Relaxed crystal structures

FeRhSe4 (P21/c), relaxed in r2SCAN:
{"group": "P2_1/c", "cell": {"a": 6.081, "b": 6.011, "c": 6.043, "beta": 89.41}, "sites": [["Fe", "2a", 0, 0, 0], ["Rh", "2d", 0.5, 0, 0.5], ["Se", "4e", 0.1196, 0.1191, 0.6186], ["Se", "4e", 0.3783, 0.6198, 0.6218]]}

K2Fe3Se4 (Ibam), relaxed in r2SCAN:
{"group": "Ibam", "cell": {"a": 5.608, "b": 11.056, "c": 13.98}, "sites": [["K", "8j", 0.2436, 0.1252, 0], ["Fe", "4b", 0.5, 0, 0.25], ["Fe", "8g", 0, 0.2466, 0.25], ["Se", "16k", 0.2447, 0.3736, 0.1439]]}

Bi2FeSe4 (C2/m), relaxed in r2SCAN:
{"group": "C2/m", "cell": {"a": 13.064, "b": 4.087, "c": 15.375, "beta": 115.32}, "sites": [["Fe", "2a", 0, 0, 0], ["Fe", "2d", 0, 0.5, 0.5], ["Bi", "4i", 0.348, 0, 0.1264], ["Bi", "4i", 0.7151, 0, 0.365], ["Se", "4i", 0.0139, 0, 0.173], ["Se", "4i", 0.1102, 0, 0.4555], ["Se", "4i", 0.3475, 0, 0.946], ["Se", "4i", 0.3453, 0, 0.331]]}

Hg3FeSe4 (R3m), relaxed in r2SCAN:
{"group": "R3m", "cell": {"a": 4.273, "c": 42.049}, "sites": [["Fe", "3a", 0, 0, 0], ["Hg", "3a", 0, 0, 0.7485], ["Hg", "3a", 0, 0, 0.5017], ["Hg", "3a", 0, 0, 0.2554], ["Se", "3a", 0, 0, 0.0579], ["Se", "3a", 0, 0, 0.8115], ["Se", "3a", 0, 0, 0.5648], ["Se", "3a", 0, 0, 0.3189]]}

Ca4FeSe5 (R-3m), relaxed in r2SCAN:
{"group": "R-3m", "cell": {"a": 4.114, "c": 50.005}, "sites": [["Fe", "3a", 0, 0, 0], ["Ca", "6c", 0, 0, 0.3958], ["Ca", "6c", 0, 0, 0.2014], ["Se", "6c", 0, 0, 0.3059], ["Se", "6c", 0, 0, 0.0972], ["Se", "3b", 0, 0, 0.5]]}

Hg4FeSe5 (Cm), relaxed in r2SCAN:
{"group": "Cm", "cell": {"a": 7.441, "b": 4.299, "c": 35.204, "beta": 93.3}, "sites": [["Hg", "2a", 0, 0, 0], ["Hg", "2a", 0.0793, 0, 0.3098], ["Hg", "2a", 0.1611, 0, 0.6193], ["Hg", "2a", 0.3846, 0, 0.2067], ["Hg", "2a", 0.4686, 0, 0.5161], ["Hg", "2a", 0.6893, 0, 0.1035], ["Hg", "2a", 0.774, 0, 0.413], ["Hg", "2a", 0.8694, 0, 0.7223], ["Fe", "2a", 0.289, 0, 0.9065], ["Fe", "2a", 0.5669, 0, 0.8195], ["Se", "2a", 0.0587, 0, 0.2341], ["Se", "2a", 0.1425, 0, 0.5436], ["Se", "2a", 0.2451, 0, 0.8365], ["Se", "2a", 0.3637, 0, 0.1309], ["Se", "2a", 0.4479, 0, 0.4404], ["Se", "2a", 0.5402, 0, 0.7501], ["Se", "2a", 0.6729, 0, 0.0277], ["Se", "2a", 0.7533, 0, 0.3373], ["Se", "2a", 0.8355, 0, 0.6468], ["Se", "2a", 0.965, 0, 0.9238]]}

Bi4FeSe4 (P-3m1), relaxed in r2SCAN:
{"group": "P-3m1", "cell": {"a": 4.126, "c": 17.973}, "sites": [["Fe", "1a", 0, 0, 0], ["Se", "2d", "1/3", "2/3", 0.0737], ["Bi", "2d", "2/3", "1/3", 0.1849], ["Se", "2c", 0, 0, 0.2718], ["Bi", "2d", "1/3", "2/3", 0.4498]]}

Hg4FeSe5 (I-4), relaxed in r2SCAN:
{"group": "I-4", "cell": {"a": 9.595, "c": 6.082}, "sites": [["Fe", "2a", 0, 0, 0], ["Hg", "8g", 0.2058, 0.4006, 0.0012], ["Se", "8g", 0.0919, 0.1867, 0.2276], ["Se", "2d", 0, 0.5, 0.75]]}

Hg4FeSe5 (Imm2), relaxed in r2SCAN:
{"group": "Imm2", "cell": {"a": 4.277, "b": 21.409, "c": 6.117}, "sites": [["Fe", "2a", 0, 0, 0], ["Hg", "4d", 0, 0.1963, 0.0065], ["Hg", "4d", 0, 0.4045, 0.0061], ["Se", "4d", 0, 0.0911, 0.2424], ["Se", "4d", 0, 0.3003, 0.2467], ["Se", "2b", 0, 0.5, 0.2925]]}
